Relaxed structures from a DFT study of these cases:
- tetrakis(dimethylamido)hafnium adsorbed on a full inhibitor layer of acetylacetone (enol) (bound by Hacac → C5H7O2* + ½ H2; 2.7 per nm²) on bare Cu(111)
- the reaction [C5H7O2]* + Hf(NMe2)4 → NMe2* + [C5H7O2]Hf(NMe2)3* (Hf(NMe2)4 = tetrakis(dimethylamido)hafnium) at a full inhibitor layer of acetylacetone (enol) (bound by Hacac → C5H7O2* + ½ H2; 2.7 per nm²) on bare Cu(111)
- tetrakis(dimethylamido)hafnium adsorbed on a full inhibitor layer of acetylacetone (enol) (bound by Hacac → C5H7O2* + ½ H2; 2.7 per nm²), less one molecule per cell, on bare Cu(111)
- the reaction [C5H7O2]* + Hf(NMe2)4 → NMe2* + [C5H7O2]Hf(NMe2)3* (Hf(NMe2)4 = tetrakis(dimethylamido)hafnium) at a full inhibitor layer of acetylacetone (enol) (bound by Hacac → C5H7O2* + ½ H2; 2.7 per nm²), less one molecule per cell, on bare Cu(111)
- the reaction Hf(NMe2)4 → Hf(NMe2)3* + NMe2* (Hf(NMe2)4 = tetrakis(dimethylamido)hafnium) at a full inhibitor layer of acetylacetone (enol) (bound by Hacac → C5H7O2* + ½ H2; 2.7 per nm²), less one molecule per cell, on bare Cu(111)
- the reaction Hf(NMe2)4 → C8H23HfN4* + H* (by C-H scission; Hf(NMe2)4 = tetrakis(dimethylamido)hafnium) at a full inhibitor layer of acetylacetone (enol) (bound by Hacac → C5H7O2* + ½ H2; 2.7 per nm²), less one molecule per cell, on bare Cu(111)

They can include metastable forms and reference structures, such as a clean host or a free molecule. Learned potentials proposed many of the starting structures, and made any amorphous part.

A slab (C23Cu108H45HfN4O6), relaxed in r2SCAN+rVV10 with the first 54 atoms held:
187
Lattice="13.0813 0 0 -6.5407 11.3288 0 0 0 27.5" pbc="T T F"
Cu 2.907 0 6
Cu 7.267 0 6
Cu 11.628 0 6
Cu 0.727 1.259 6
Cu 5.087 1.259 6
Cu 9.448 1.259 6
Cu -1.454 2.518 6
Cu 2.907 2.518 6
Cu 7.267 2.518 6
Cu 0.727 3.776 6
Cu 5.087 3.776 6
Cu 9.448 3.776 6
Cu -1.454 5.035 6
Cu 2.907 5.035 6
Cu 7.267 5.035 6
Cu -3.634 6.294 6
Cu 0.727 6.294 6
Cu 5.087 6.294 6
Cu -1.454 7.553 6
Cu 2.907 7.553 6
Cu 7.267 7.553 6
Cu -3.634 8.811 6
Cu 0.727 8.811 6
Cu 5.087 8.811 6
Cu -5.814 10.07 6
Cu -1.453 10.07 6
Cu 2.907 10.07 6
Cu 1.454 0 8.055
Cu 5.814 0 8.055
Cu 10.174 0 8.055
Cu -0.727 1.259 8.055
Cu 3.634 1.259 8.055
Cu 7.994 1.259 8.055
Cu 1.454 2.518 8.055
Cu 5.814 2.518 8.055
Cu 10.174 2.518 8.055
Cu -0.727 3.776 8.055
Cu 3.634 3.776 8.055
Cu 7.994 3.776 8.055
Cu -2.907 5.035 8.055
Cu 1.454 5.035 8.055
Cu 5.814 5.035 8.055
Cu -0.727 6.294 8.055
Cu 3.634 6.294 8.055
Cu 7.994 6.294 8.055
Cu -2.907 7.553 8.055
Cu 1.454 7.553 8.055
Cu 5.814 7.553 8.055
Cu -5.087 8.811 8.055
Cu -0.727 8.811 8.055
Cu 3.634 8.811 8.055
Cu -2.907 10.07 8.055
Cu 1.454 10.07 8.055
Cu 5.814 10.07 8.055
Cu 10.912 1.249 10.076
Cu 2.185 1.261 10.135
Cu 6.545 1.26 10.093
Cu 0.007 2.52 10.091
Cu 4.329 2.514 10.102
Cu 8.702 2.505 10.085
Cu 10.89 3.743 10.081
Cu 2.186 3.765 10.128
Cu 6.54 3.762 10.098
Cu 0.019 5.041 10.117
Cu 8.712 5.031 10.111
Cu 4.346 5.054 10.122
Cu -2.207 6.292 10.115
Cu 2.14 6.288 10.107
Cu 6.502 6.278 10.127
Cu -0.007 7.524 10.135
Cu 4.357 7.522 10.099
Cu 8.719 7.535 10.124
Cu 2.17 8.795 10.053
Cu 6.545 8.826 10.106
Cu -4.367 10.049 10.124
Cu 4.349 10.049 10.061
Cu -0.023 10.056 10.093
Cu -6.52 11.312 10.117
Cu -2.189 11.306 10.079
Cu 2.173 11.309 10.063
Cu -2.173 8.777 10.15
Cu -1.478 4.954 12.012
Cu 2.914 0.026 12.1
Cu 0.731 1.205 12.112
Cu 9.455 1.192 12.069
Cu 5.115 1.271 12.071
Cu 11.601 2.445 12.129
Cu 9.479 3.718 12.092
Cu 0.76 3.82 12.129
Cu 5.057 3.788 12.078
Cu 7.196 5.056 12.106
Cu 2.87 7.576 12.088
Cu 7.216 7.55 12.084
Cu -3.655 8.744 12.144
Cu 5.046 8.799 12.084
Cu 0.763 8.852 12.091
Cu 2.899 10.046 12.096
Cu -1.381 10.073 12.138
Cu 0.749 11.326 12.11
Cu 5.059 11.276 12.067
Cu 7.244 2.466 12.167
Cu 2.88 5.087 12.16
Cu 9.399 6.255 12.213
Cu -1.433 7.482 12.21
Cu 2.923 2.531 12.256
Cu 7.254 10.041 12.263
Cu 5.026 6.323 12.374
Cu 0.799 6.337 12.464
O -2.811 10.116 13.645
O 0.009 2.446 13.656
O 8.125 3.675 13.689
N -0.592 6.741 13.879
H -1.822 4.98 13.951
O 9.142 6.35 14.243
O 2.892 2.506 14.298
O -5.654 10.086 14.326
H 4.263 9.77 14.369
C -1.051 5.519 14.537
H 0.177 8.611 14.461
H 6.239 4.687 14.563
N 5.006 6.394 14.647
H 6.993 7.124 14.613
H 2.733 10.601 14.637
H -0.235 4.811 14.709
Hf 2.997 6.868 14.716
H 5.229 0.736 14.765
H 4.525 4.337 14.784
H 5.76 8.353 14.841
H 11.184 1.171 14.852
H 8.556 1.409 14.865
C -0.057 2.206 14.93
C -0.354 7.759 14.896
C -2.726 10.524 14.875
H -0.582 10.484 14.911
C 8.379 3.522 14.95
C 5.327 5.027 15.062
C 6.029 7.329 15.092
C 3.48 9.942 15.114
H 11.036 2.858 15.309
H -1.299 8.123 15.328
C -1.407 11.097 15.278
H 7.007 1.985 15.437
C 2.403 2.383 15.446
C 9.074 5.892 15.408
C 11.648 1.961 15.455
C 8.085 2.165 15.503
H -1.528 5.736 15.5
C -5.153 10.261 15.461
N 2.883 8.713 15.586
H 0.252 7.369 15.726
C 1.035 2.191 15.774
C 8.825 4.542 15.772
C -3.787 10.51 15.757
H 3.924 10.5 15.951
H 5.494 4.971 16.147
H 6.169 7.256 16.184
H -3.679 7.873 16.164
H 4.348 2.146 16.317
H 5.97 10.346 16.337
H 0.559 4.933 16.372
N 2.432 5.891 16.44
H -1.323 11.248 16.355
H 11.638 1.682 16.508
H 8.413 2.045 16.535
H 1.288 9.756 16.494
C 3.361 2.5 16.606
C -3.815 6.864 16.55
C 7.001 10.213 16.655
H 0.819 2.039 16.823
H 3.45 3.561 16.849
H 8.914 4.308 16.826
C 2.075 9.03 16.752
H -3.564 10.78 16.781
C 1.278 5.312 17.089
H 4.279 6.743 17.078
H 7.092 9.237 17.142
H -2.945 6.586 17.151
H 8.4 6.837 17.218
H 1.593 8.147 17.163
H -5.815 10.971 17.393
H 3.013 1.971 17.493
C 3.42 6.196 17.475
H 2.689 9.49 17.541
H 1.568 4.473 17.737
H 0.77 6.047 17.738
H 3.797 5.282 17.956
H 2.981 6.819 18.267

A slab (C23Cu108H45HfN4O6), relaxed in r2SCAN+rVV10 with the first 54 atoms held:
187
Lattice="13.0813 0 0 -6.5407 11.3288 0 0 0 27.5" pbc="T T F"
Cu 2.907 0 6
Cu 7.267 0 6
Cu 11.628 0 6
Cu 0.727 1.259 6
Cu 5.087 1.259 6
Cu 9.448 1.259 6
Cu -1.454 2.518 6
Cu 2.907 2.518 6
Cu 7.267 2.518 6
Cu 0.727 3.776 6
Cu 5.087 3.776 6
Cu 9.448 3.776 6
Cu -1.454 5.035 6
Cu 2.907 5.035 6
Cu 7.267 5.035 6
Cu -3.634 6.294 6
Cu 0.727 6.294 6
Cu 5.087 6.294 6
Cu -1.454 7.553 6
Cu 2.907 7.553 6
Cu 7.267 7.553 6
Cu -3.634 8.811 6
Cu 0.727 8.811 6
Cu 5.087 8.811 6
Cu -5.814 10.07 6
Cu -1.453 10.07 6
Cu 2.907 10.07 6
Cu 1.454 0 8.055
Cu 5.814 0 8.055
Cu 10.174 0 8.055
Cu -0.727 1.259 8.055
Cu 3.634 1.259 8.055
Cu 7.994 1.259 8.055
Cu 1.454 2.518 8.055
Cu 5.814 2.518 8.055
Cu 10.174 2.518 8.055
Cu -0.727 3.776 8.055
Cu 3.634 3.776 8.055
Cu 7.994 3.776 8.055
Cu -2.907 5.035 8.055
Cu 1.454 5.035 8.055
Cu 5.814 5.035 8.055
Cu -0.727 6.294 8.055
Cu 3.634 6.294 8.055
Cu 7.994 6.294 8.055
Cu -2.907 7.553 8.055
Cu 1.454 7.553 8.055
Cu 5.814 7.553 8.055
Cu -5.087 8.811 8.055
Cu -0.727 8.811 8.055
Cu 3.634 8.811 8.055
Cu -2.907 10.07 8.055
Cu 1.454 10.07 8.055
Cu 5.814 10.07 8.055
Cu 2.186 1.263 10.135
Cu 6.546 1.262 10.093
Cu 10.912 1.252 10.075
Cu 0.008 2.521 10.09
Cu 4.329 2.516 10.101
Cu 8.703 2.507 10.084
Cu 10.891 3.745 10.08
Cu 2.187 3.766 10.127
Cu 6.54 3.764 10.097
Cu 0.02 5.043 10.116
Cu 8.711 5.033 10.11
Cu 4.346 5.056 10.121
Cu -2.206 6.294 10.113
Cu 2.141 6.29 10.107
Cu 6.502 6.28 10.127
Cu -0.005 7.526 10.134
Cu 4.357 7.524 10.099
Cu 8.719 7.538 10.123
Cu -2.171 8.779 10.149
Cu 2.171 8.797 10.052
Cu 6.546 8.828 10.106
Cu -4.365 10.051 10.123
Cu -0.02 10.057 10.093
Cu 4.35 10.051 10.06
Cu -6.519 11.314 10.117
Cu -2.187 11.308 10.079
Cu 2.174 11.312 10.061
Cu -1.477 4.957 12.011
Cu 2.916 0.027 12.1
Cu 7.291 0.002 12.109
Cu 0.731 1.205 12.112
Cu 9.455 1.196 12.069
Cu 5.115 1.275 12.071
Cu 11.601 2.448 12.126
Cu 9.48 3.721 12.091
Cu 0.76 3.821 12.128
Cu 5.055 3.79 12.077
Cu 7.193 5.06 12.107
Cu 2.871 7.581 12.085
Cu 7.214 7.551 12.084
Cu -3.653 8.746 12.141
Cu 5.048 8.804 12.084
Cu 0.766 8.855 12.092
Cu -1.378 10.075 12.136
Cu 2.9 10.053 12.094
Cu 5.06 11.279 12.067
Cu 7.245 2.47 12.167
Cu 2.879 5.089 12.158
Cu 9.399 6.258 12.211
Cu -1.429 7.483 12.207
Cu 2.922 2.533 12.258
Cu 7.256 10.043 12.264
Cu 5.023 6.326 12.381
Cu 0.802 6.338 12.47
O -2.796 10.117 13.646
O -0.002 2.442 13.653
O 8.121 3.706 13.684
N -0.588 6.738 13.882
H -1.846 4.996 13.95
O 9.147 6.386 14.239
O 2.873 2.489 14.301
O -5.634 10.073 14.323
H 4.259 9.751 14.378
C -1.06 5.516 14.534
H 0.175 8.608 14.468
H 6.205 4.663 14.563
N 4.988 6.383 14.646
H 6.976 7.109 14.62
H -0.256 4.794 14.693
Hf 2.977 6.859 14.713
H 2.741 10.6 14.657
H 5.244 0.743 14.765
H 11.156 1.182 14.847
H 4.487 4.33 14.778
H 8.528 1.445 14.869
C -0.076 2.203 14.927
C 8.366 3.559 14.948
C -0.369 7.762 14.898
H 5.746 8.338 14.867
C -2.711 10.53 14.874
H -0.567 10.491 14.907
C 5.295 5.012 15.06
C 6.013 7.309 15.103
C 3.48 9.927 15.126
H 11.019 2.874 15.287
H -1.322 8.133 15.305
C -1.392 11.102 15.277
H 6.983 2.034 15.44
C 11.624 1.974 15.445
C 2.382 2.366 15.448
C 9.073 5.928 15.404
C 8.062 2.206 15.505
H -1.527 5.732 15.502
C -5.139 10.271 15.457
N 2.869 8.701 15.589
H 0.216 7.376 15.743
C 1.013 2.177 15.773
C 8.811 4.58 15.768
C -3.773 10.521 15.755
H 3.933 10.471 15.968
H 5.457 4.952 16.146
H 6.154 7.22 16.193
H -3.658 7.905 16.158
H 4.324 2.123 16.325
H 0.545 4.919 16.349
H 6.004 10.54 16.326
N 2.413 5.881 16.436
H -1.306 11.252 16.353
H 11.604 1.705 16.502
H 8.389 2.087 16.538
C -3.804 6.898 16.545
H 1.279 9.752 16.494
C 3.338 2.485 16.61
C 7.002 10.244 16.64
H 0.794 2.021 16.822
H 3.433 3.548 16.846
H 8.894 4.348 16.824
C 2.059 9.019 16.753
H -3.551 10.802 16.777
H 6.946 9.221 17.025
C 1.254 5.3 17.074
H -2.933 6.611 17.143
H 4.256 6.729 17.088
H 8.415 6.88 17.217
H 1.568 8.138 17.158
H 2.985 1.964 17.5
C 3.393 6.184 17.478
H 2.672 9.471 17.547
H -5.734 10.886 17.45
H 1.54 4.462 17.725
H 0.737 6.034 17.717
H 3.763 5.269 17.963
H 2.949 6.808 18.267

A slab (C15Cu108H21O6), relaxed in r2SCAN+rVV10 with the first 54 atoms held:
150
Lattice="13.0813 0 0 -6.5407 11.3288 0 0 0 25" pbc="T T F"
Cu 2.907 0 6
Cu 7.267 0 6
Cu 11.628 0 6
Cu 0.727 1.259 6
Cu 5.087 1.259 6
Cu 9.448 1.259 6
Cu -1.454 2.518 6
Cu 2.907 2.518 6
Cu 7.267 2.518 6
Cu 0.727 3.776 6
Cu 5.087 3.776 6
Cu 9.448 3.776 6
Cu -1.454 5.035 6
Cu 2.907 5.035 6
Cu 7.267 5.035 6
Cu -3.634 6.294 6
Cu 0.727 6.294 6
Cu 5.087 6.294 6
Cu -1.454 7.553 6
Cu 2.907 7.553 6
Cu 7.267 7.553 6
Cu -3.634 8.811 6
Cu 0.727 8.811 6
Cu 5.087 8.811 6
Cu -5.814 10.07 6
Cu -1.453 10.07 6
Cu 2.907 10.07 6
Cu 1.454 0 8.056
Cu 5.814 0 8.056
Cu 10.174 0 8.056
Cu -0.727 1.259 8.056
Cu 3.634 1.259 8.056
Cu 7.994 1.259 8.056
Cu 1.454 2.518 8.056
Cu 5.814 2.518 8.056
Cu 10.174 2.518 8.056
Cu -0.727 3.776 8.056
Cu 3.634 3.776 8.056
Cu 7.994 3.776 8.056
Cu -2.907 5.035 8.056
Cu 1.454 5.035 8.056
Cu 5.814 5.035 8.056
Cu -0.727 6.294 8.056
Cu 3.634 6.294 8.056
Cu 7.994 6.294 8.056
Cu -2.907 7.553 8.056
Cu 1.454 7.553 8.056
Cu 5.814 7.553 8.056
Cu -5.087 8.811 8.056
Cu -0.727 8.811 8.056
Cu 3.634 8.811 8.056
Cu -2.907 10.07 8.056
Cu 1.454 10.07 8.056
Cu 5.814 10.07 8.056
Cu 6.538 1.232 10.097
Cu 2.165 1.252 10.112
Cu 10.9 1.259 10.1
Cu 4.354 2.496 10.112
Cu 8.718 2.512 10.12
Cu 2.172 3.763 10.097
Cu 6.542 3.766 10.106
Cu 10.882 3.766 10.126
Cu 0.003 5.014 10.096
Cu 4.349 5.032 10.075
Cu 8.712 5.013 10.135
Cu -2.189 6.284 10.077
Cu 2.167 6.288 10.085
Cu 6.538 6.264 10.116
Cu -0.012 7.539 10.081
Cu 4.356 7.536 10.085
Cu 8.702 7.541 10.077
Cu -2.187 8.795 10.077
Cu 2.18 8.801 10.11
Cu 6.536 8.814 10.106
Cu -4.37 10.059 10.102
Cu 0 10.063 10.109
Cu 4.344 10.055 10.091
Cu -6.52 11.32 10.112
Cu -2.189 11.321 10.116
Cu 2.166 11.305 10.101
Cu -0.012 2.506 10.157
Cu 9.449 1.228 12.073
Cu 2.933 2.532 12.131
Cu 7.229 2.505 12.084
Cu 5.046 3.808 12.09
Cu -1.438 5.085 12.094
Cu 2.912 5.07 12.109
Cu -3.615 6.323 12.094
Cu 0.729 6.306 12.137
Cu 5.065 6.294 12.141
Cu -1.452 7.544 12.146
Cu 2.902 7.528 12.141
Cu 7.264 7.531 12.124
Cu -3.623 8.764 12.108
Cu 0.71 8.761 12.122
Cu 5.085 8.766 12.132
Cu -1.474 10.013 12.122
Cu -3.598 11.288 12.125
Cu 5.096 11.285 12.065
Cu 5.039 1.245 12.167
Cu 0.683 1.259 12.176
Cu -1.455 2.518 12.204
Cu 0.712 3.846 12.165
Cu 9.439 3.794 12.202
Cu 7.219 5.061 12.216
Cu 2.935 9.982 12.173
Cu 7.245 9.974 12.188
Cu 0.684 11.241 12.168
O 8.964 0.039 13.709
O 6.6 1.371 13.739
O -5.102 11.229 13.722
O 1.672 2.614 13.804
O 10.485 2.998 13.927
O 8.05 4.317 13.938
C 9.048 0.384 14.945
H -0.349 4.081 14.939
H 7.717 6.828 14.88
C 6.899 1.61 14.967
C 2.08 2.42 15.004
C 10.68 3.67 15
C 8.505 4.877 14.995
C -4.757 11.283 14.96
H 11.151 0.29 15.119
H 5.731 3.354 15.163
H 3.33 4.115 15.162
H -3.98 9.327 15.15
C 8.065 1.145 15.58
C 2.116 1.152 15.601
H -0.722 2.512 15.633
C -1.042 3.556 15.609
C 9.738 4.54 15.565
H 6.633 5.679 15.638
C 7.68 5.981 15.58
H 7.413 9.478 15.597
H 3.778 10.162 15.633
H 4.948 1.889 15.739
C 5.901 2.427 15.72
C 2.539 3.634 15.749
C -4.696 9.973 15.673
C 3.733 11.255 15.666
H 1.725 4.36 15.81
H 10.028 5.062 16.466
H 2.433 1.093 16.634
H 8.225 1.408 16.617
H -0.981 3.997 16.604
H 8.038 6.307 16.556
H 10.309 0.27 16.698
H 6.219 2.655 16.737
H 2.904 3.405 16.749
H -4.407 10.072 16.718

A slab (C23Cu108H45HfN4O6), relaxed in r2SCAN+rVV10 with the first 54 atoms held:
187
Lattice="13.0813 0 0 -6.5407 11.3288 0 0 0 27.5" pbc="T T F"
Cu 2.907 0 6
Cu 7.267 0 6
Cu 11.628 0 6
Cu 0.727 1.259 6
Cu 5.087 1.259 6
Cu 9.448 1.259 6
Cu -1.454 2.518 6
Cu 2.907 2.518 6
Cu 7.267 2.518 6
Cu 0.727 3.776 6
Cu 5.087 3.776 6
Cu 9.448 3.776 6
Cu -1.454 5.035 6
Cu 2.907 5.035 6
Cu 7.267 5.035 6
Cu -3.634 6.294 6
Cu 0.727 6.294 6
Cu 5.087 6.294 6
Cu -1.454 7.553 6
Cu 2.907 7.553 6
Cu 7.267 7.553 6
Cu -3.634 8.811 6
Cu 0.727 8.811 6
Cu 5.087 8.811 6
Cu -5.814 10.07 6
Cu -1.453 10.07 6
Cu 2.907 10.07 6
Cu 1.454 0 8.055
Cu 5.814 0 8.055
Cu 10.174 0 8.055
Cu -0.727 1.259 8.055
Cu 3.634 1.259 8.055
Cu 7.994 1.259 8.055
Cu 1.454 2.518 8.055
Cu 5.814 2.518 8.055
Cu 10.174 2.518 8.055
Cu -0.727 3.776 8.055
Cu 3.634 3.776 8.055
Cu 7.994 3.776 8.055
Cu -2.907 5.035 8.055
Cu 1.454 5.035 8.055
Cu 5.814 5.035 8.055
Cu -0.727 6.294 8.055
Cu 3.634 6.294 8.055
Cu 7.994 6.294 8.055
Cu -2.907 7.553 8.055
Cu 1.454 7.553 8.055
Cu 5.814 7.553 8.055
Cu -5.087 8.811 8.055
Cu -0.727 8.811 8.055
Cu 3.634 8.811 8.055
Cu -2.907 10.07 8.055
Cu 1.454 10.07 8.055
Cu 5.814 10.07 8.055
Cu 2.181 1.248 10.119
Cu 6.526 1.235 10.106
Cu 10.88 1.227 10.119
Cu 0.011 2.502 10.082
Cu 8.738 2.496 10.118
Cu 2.184 3.752 10.095
Cu 6.533 3.775 10.099
Cu 10.889 3.777 10.094
Cu -0.021 5.03 10.101
Cu 4.348 5.023 10.079
Cu 8.701 5.02 10.121
Cu -2.193 6.267 10.095
Cu 2.172 6.28 10.078
Cu 6.533 6.26 10.11
Cu -0.003 7.543 10.074
Cu 4.35 7.538 10.071
Cu 8.713 7.541 10.113
Cu -2.204 8.796 10.079
Cu 2.178 8.801 10.081
Cu 6.53 8.804 10.077
Cu -4.368 10.065 10.095
Cu 0.014 10.072 10.096
Cu 4.346 10.071 10.102
Cu -2.187 11.328 10.12
Cu 6.532 11.326 10.122
Cu 8.692 0.004 10.172
Cu 4.359 2.477 10.153
Cu -1.43 2.506 12.049
Cu 7.274 2.538 12.04
Cu -1.457 9.983 12.042
Cu 0.68 1.246 12.139
Cu 9.446 3.729 12.129
Cu 0.72 3.804 12.099
Cu 5.051 3.79 12.11
Cu 2.895 5.042 12.119
Cu 0.736 6.292 12.125
Cu 5.044 6.289 12.115
Cu 9.423 6.325 12.125
Cu -1.429 7.545 12.088
Cu 2.897 7.537 12.116
Cu 7.225 7.542 12.098
Cu 0.74 8.773 12.115
Cu 5.054 8.771 12.09
Cu 2.883 10.025 12.133
Cu 7.215 10.023 12.102
Cu -3.62 11.317 12.118
Cu 2.912 2.548 12.188
Cu -1.406 5.034 12.177
Cu 7.235 5.05 12.222
Cu -3.64 8.766 12.166
Cu 5.077 11.277 12.207
Cu 9.456 1.233 12.257
Cu 5.09 1.257 12.262
Cu 0.722 11.305 12.268
O -2.891 5.113 13.715
N 6.151 0.597 13.83
O -4.262 10.211 13.796
O 1.869 1.66 13.864
H 7.161 2.451 14.145
H -1.424 10.086 14.126
O 7.358 4.829 14.207
O 9.793 1.536 14.417
H -0.877 3.083 14.643
C 6.728 1.612 14.706
H 2.894 7.077 14.67
H 5.058 8.198 14.716
C -0.899 10.869 14.696
C 11.687 0.143 14.774
H 12.769 0.211 14.807
C 10.95 1.388 14.846
H -1.345 6.989 14.82
C -2.921 5.572 14.923
H 6.492 9.224 14.853
H 1.651 5.881 14.978
C 2.168 1.507 15.095
C 4.616 10.247 15.099
C -4.188 10.353 15.068
H -0.082 10.38 15.248
H 7.536 1.194 15.319
C 7.708 5.237 15.341
H -0.827 5.39 15.293
C 5.495 9.049 15.252
H 5.957 2.034 15.373
H 3.383 3.198 15.429
C -1.626 6.123 15.436
C 2.509 6.395 15.436
O 3.342 10.069 15.388
H -1.612 11.275 15.428
C -1.412 2.56 15.452
H -4.548 8.292 15.479
H 3.286 5.643 15.634
H -2.884 8.791 15.649
C 2.27 0.257 15.725
H 1.678 3.492 15.701
C 9.024 5.597 15.721
C -3.915 9.104 15.845
C 2.473 2.76 15.857
H 10.942 3.252 15.874
H 5.887 6.11 16.007
H -0.676 2.253 16.197
H 5.56 8.784 16.315
H 6.069 4.416 16.428
C 6.606 5.366 16.365
H -1.683 6.42 16.483
N 2.136 7.12 16.634
H 9.153 5.97 16.729
H 2.44 0.254 16.795
H 2.624 2.585 16.922
Hf 2.481 9.073 16.911
H -4.048 9.233 16.92
H 6.964 5.653 17.353
H 0.681 5.763 17.353
H -1.256 9.891 17.404
H 6.545 0.635 17.553
H -0.42 8.343 17.571
N 0.837 10.026 17.638
C 1.602 6.269 17.675
H 8.292 0.591 17.76
C -0.428 9.38 17.917
C 7.363 0.087 18.042
H 2.323 5.489 17.962
H 3.937 11.238 18.124
N 3.935 9.138 18.316
H 5.514 10.535 18.476
H 1.367 6.849 18.574
H 4.257 7.1 18.677
C 4.438 10.445 18.69
H 5.716 8.099 18.772
C 4.637 8.073 18.993
H -0.661 9.38 18.993
H 7.236 0.196 19.13
H 4.291 10.659 19.758
H 4.533 8.144 20.086

A slab (C23Cu108H45HfN4O6), relaxed in r2SCAN+rVV10 with the first 54 atoms held:
187
Lattice="13.0813 0 0 -6.5407 11.3288 0 0 0 27.5" pbc="T T F"
Cu 2.907 0 6
Cu 7.267 0 6
Cu 11.628 0 6
Cu 0.727 1.259 6
Cu 5.087 1.259 6
Cu 9.448 1.259 6
Cu -1.454 2.518 6
Cu 2.907 2.518 6
Cu 7.267 2.518 6
Cu 0.727 3.776 6
Cu 5.087 3.776 6
Cu 9.448 3.776 6
Cu -1.454 5.035 6
Cu 2.907 5.035 6
Cu 7.267 5.035 6
Cu -3.634 6.294 6
Cu 0.727 6.294 6
Cu 5.087 6.294 6
Cu -1.454 7.553 6
Cu 2.907 7.553 6
Cu 7.267 7.553 6
Cu -3.634 8.811 6
Cu 0.727 8.811 6
Cu 5.087 8.811 6
Cu -5.814 10.07 6
Cu -1.453 10.07 6
Cu 2.907 10.07 6
Cu 1.454 0 8.055
Cu 5.814 0 8.055
Cu 10.174 0 8.055
Cu -0.727 1.259 8.055
Cu 3.634 1.259 8.055
Cu 7.994 1.259 8.055
Cu 1.454 2.518 8.055
Cu 5.814 2.518 8.055
Cu 10.174 2.518 8.055
Cu -0.727 3.776 8.055
Cu 3.634 3.776 8.055
Cu 7.994 3.776 8.055
Cu -2.907 5.035 8.055
Cu 1.454 5.035 8.055
Cu 5.814 5.035 8.055
Cu -0.727 6.294 8.055
Cu 3.634 6.294 8.055
Cu 7.994 6.294 8.055
Cu -2.907 7.553 8.055
Cu 1.454 7.553 8.055
Cu 5.814 7.553 8.055
Cu -5.087 8.811 8.055
Cu -0.727 8.811 8.055
Cu 3.634 8.811 8.055
Cu -2.907 10.07 8.055
Cu 1.454 10.07 8.055
Cu 5.814 10.07 8.055
Cu 2.181 1.242 10.126
Cu 6.527 1.232 10.103
Cu 10.9 1.244 10.079
Cu 0.006 2.505 10.097
Cu 8.732 2.51 10.081
Cu 2.183 3.748 10.103
Cu 6.524 3.775 10.109
Cu 10.895 3.766 10.097
Cu 0.001 5.03 10.076
Cu 4.349 5.02 10.097
Cu 8.702 5.018 10.127
Cu -2.195 6.266 10.095
Cu 2.173 6.288 10.085
Cu 6.53 6.262 10.103
Cu -0.004 7.543 10.081
Cu 4.351 7.542 10.084
Cu 8.722 7.539 10.116
Cu -2.198 8.789 10.086
Cu 2.181 8.806 10.085
Cu 6.529 8.806 10.072
Cu -4.359 10.059 10.117
Cu 0.007 10.074 10.098
Cu 4.342 10.07 10.084
Cu -6.541 11.327 10.101
Cu -2.197 11.327 10.13
Cu 2.143 11.319 10.138
Cu 4.365 2.49 10.175
Cu 7.32 2.516 12.024
Cu -1.445 9.976 12.045
Cu 9.475 1.233 12.115
Cu 0.661 1.25 12.147
Cu 11.632 2.498 12.131
Cu 0.703 3.789 12.113
Cu -1.421 5.014 12.116
Cu 2.867 5.049 12.12
Cu 0.726 6.28 12.13
Cu 5.03 6.336 12.112
Cu -1.432 7.506 12.118
Cu 2.889 7.549 12.133
Cu 7.229 7.565 12.069
Cu 0.741 8.78 12.099
Cu 5.048 8.812 12.114
Cu 7.197 10.049 12.094
Cu 2.896 10.051 12.145
Cu 5.06 11.31 12.138
Cu 5.117 1.24 12.236
Cu 2.893 2.562 12.192
Cu 9.505 3.72 12.153
Cu 5.044 3.768 12.172
Cu 7.253 5.055 12.183
Cu -3.596 6.289 12.154
Cu -3.633 8.734 12.188
Cu -3.634 11.312 12.165
Cu 0.753 11.304 12.305
N 6.157 0.615 13.832
O 2.105 1.324 13.776
O 8.718 4.965 13.769
O -4.029 9.955 13.817
O 5.934 4.81 13.855
H 7.218 2.44 14.135
H -1.362 10.077 14.154
C 6.68 1.665 14.704
H 9.702 1.702 14.699
H 0.997 6.759 14.684
H 5.402 7.55 14.67
C -1.007 10.957 14.713
H 0.852 8.511 14.819
H 6.542 8.879 14.923
C 1.807 1.166 15.018
C 8.607 5.033 15.047
C 6.117 4.861 15.117
H -0.575 7.493 15.055
C -4.203 10.071 15.075
H 5.498 10.953 15.106
H 4.672 0.061 15.24
H 0.47 2.796 15.196
H 5.867 2.165 15.25
C 0.509 7.564 15.266
H 7.377 1.249 15.443
H -4.375 7.982 15.424
C 5.752 8.296 15.394
H 11.238 1.83 15.547
H 10.56 4.353 15.526
H -2.684 6.09 15.455
H -0.297 10.601 15.474
H 4.273 3.954 15.629
C 4.627 10.523 15.585
C 10.205 1.5 15.657
C 1.335 2.391 15.735
H 2.106 3.164 15.682
C 7.382 4.986 15.719
C -4.622 11.268 15.679
C 9.895 5.179 15.795
H 4.282 5.703 15.794
C 4.599 9.145 15.809
C 10.117 0.037 15.948
H -2.83 8.686 15.888
C -3.913 8.853 15.896
C 4.88 4.799 15.962
H 6.144 7.753 16.258
H 9.691 2.073 16.43
O 3.625 8.539 16.368
O 2.501 10.96 16.511
H 0.956 5.393 16.743
N 0.822 7.498 16.669
H -4.829 11.248 16.74
H 1.073 2.202 16.775
H 7.409 5.039 16.8
H 9.762 5.212 16.876
H -4.245 8.946 16.929
H 5.097 4.705 17.025
H -0.621 6.049 17.201
C 0.464 6.234 17.259
Hf 1.815 9.117 17.39
H 5.982 0.896 17.696
H -1.882 10.253 17.662
H -1.146 8.664 17.976
N 0.207 10.274 17.992
H 7.709 0.81 18.086
C -1.109 9.722 18.244
C 6.739 0.359 18.293
H 0.753 6.209 18.311
H 3.884 7.208 18.412
N 2.491 8.566 19.223
H -1.395 9.816 19.305
H 6.493 0.543 19.352
C 3.54 7.573 19.381
H 4.408 7.984 19.919
H 3.182 6.709 19.961
H 1.23 9.764 20.39
C 2.022 9.026 20.514
H 1.625 8.193 21.115
H 2.835 9.482 21.098
